Relaxed structures: In0.1875Ga0.8125Sb/Al0.8125Ga0.1875As0.125Sb0.875 on GaSb(001)

Each layer is strained to the substrate's lattice, and an alloy is one quasirandom cell.

A superlattice of the two layers (Al19As4Ga25In4Sb44), relaxed in r2SCAN:
96
Lattice="8.6394 0 0 0 8.6394 0 0 0 37.0284" pbc="T T T"
In 8.608 0.106 0.707
Ga 4.358 0.009 0.755
Ga 8.633 4.235 0.755
Ga 4.324 4.313 0.804
Sb 2.252 0.014 2.335
Sb 2.165 4.298 2.315
Sb 6.473 4.295 2.329
Sb 6.393 0.017 2.4
Ga 2.194 6.472 3.849
Ga 2.222 2.162 3.883
Ga 6.423 2.175 3.914
Ga 6.45 6.458 3.873
Sb 0.009 2.153 5.323
Sb 0.007 6.482 5.322
Sb 4.315 2.167 5.523
Sb 4.316 6.469 5.476
In 0.004 4.317 7.058
Ga 4.317 4.328 7.051
In 0.001 8.638 7.066
Ga 4.319 8.629 7.06
Sb 2.264 4.321 8.688
Sb 6.376 4.321 8.688
Sb 2.252 8.634 8.709
Sb 6.388 8.634 8.709
Ga 2.217 2.172 10.227
Ga 6.422 2.169 10.233
Ga 2.215 6.464 10.231
Ga 6.423 6.466 10.237
Sb 0.004 2.233 11.686
Sb 0.004 6.402 11.684
Sb 4.314 2.152 11.844
Sb 4.314 6.483 11.844
Ga 0.001 4.32 13.306
In 0.02 8.634 13.349
Ga 4.317 4.318 13.364
Ga 4.306 8.637 13.393
Sb 2.15 4.319 14.882
Sb 6.489 4.323 14.87
Sb 2.243 8.633 15.036
Sb 6.401 8.632 14.973
Ga 6.466 2.185 16.434
Ga 2.172 2.213 16.492
Ga 2.184 6.419 16.506
Ga 6.455 6.45 16.458
Sb 4.348 2.208 18.015
Sb 8.611 2.187 17.982
Sb 8.615 6.446 17.986
Sb 4.344 6.423 18.065
Al 4.328 0.021 19.527
Al 8.63 8.636 19.479
Al 8.522 4.317 19.587
Ga 4.429 4.288 19.651
Sb 2.139 0.03 21.045
Sb 2.138 4.294 21.046
Sb 6.5 0.014 21.061
As 6.509 4.299 21.079
Ga 6.492 6.385 22.482
Al 2.157 6.475 22.538
Al 2.047 2.171 22.641
Al 6.58 2.259 22.558
Sb 4.333 2.183 24.042
As 8.615 2.178 24.049
Sb 4.344 6.458 24.044
Sb 8.624 6.467 24.053
Al 8.623 0.11 25.488
Al 8.636 4.215 25.505
Al 4.336 0.007 25.574
Ga 4.321 4.316 25.593
Sb 2.14 0.015 27.098
Sb 6.501 0.018 27.097
Sb 2.145 4.305 27.091
Sb 6.493 4.305 27.093
Al 6.494 6.48 28.631
Al 2.162 2.176 28.678
Al 6.48 2.162 28.655
Al 2.146 6.463 28.654
Sb 4.339 2.168 30.215
Sb 8.623 2.183 30.217
Sb 4.337 6.468 30.212
Sb 8.624 6.458 30.211
Al 8.633 8.637 31.724
Al 4.324 0.011 31.763
Ga 4.419 4.304 31.784
Al 8.532 4.324 31.806
Sb 2.17 4.306 33.233
As 6.476 4.306 33.241
Sb 2.137 0.032 33.294
Sb 6.5 0.013 33.298
Ga 6.465 6.36 34.679
Al 6.565 2.293 34.755
Al 2.173 6.461 34.761
Al 2.058 2.203 34.855
As 8.607 2.294 36.211
Sb 8.61 6.373 36.223
Sb 4.338 2.187 36.272
Sb 4.349 6.456 36.284
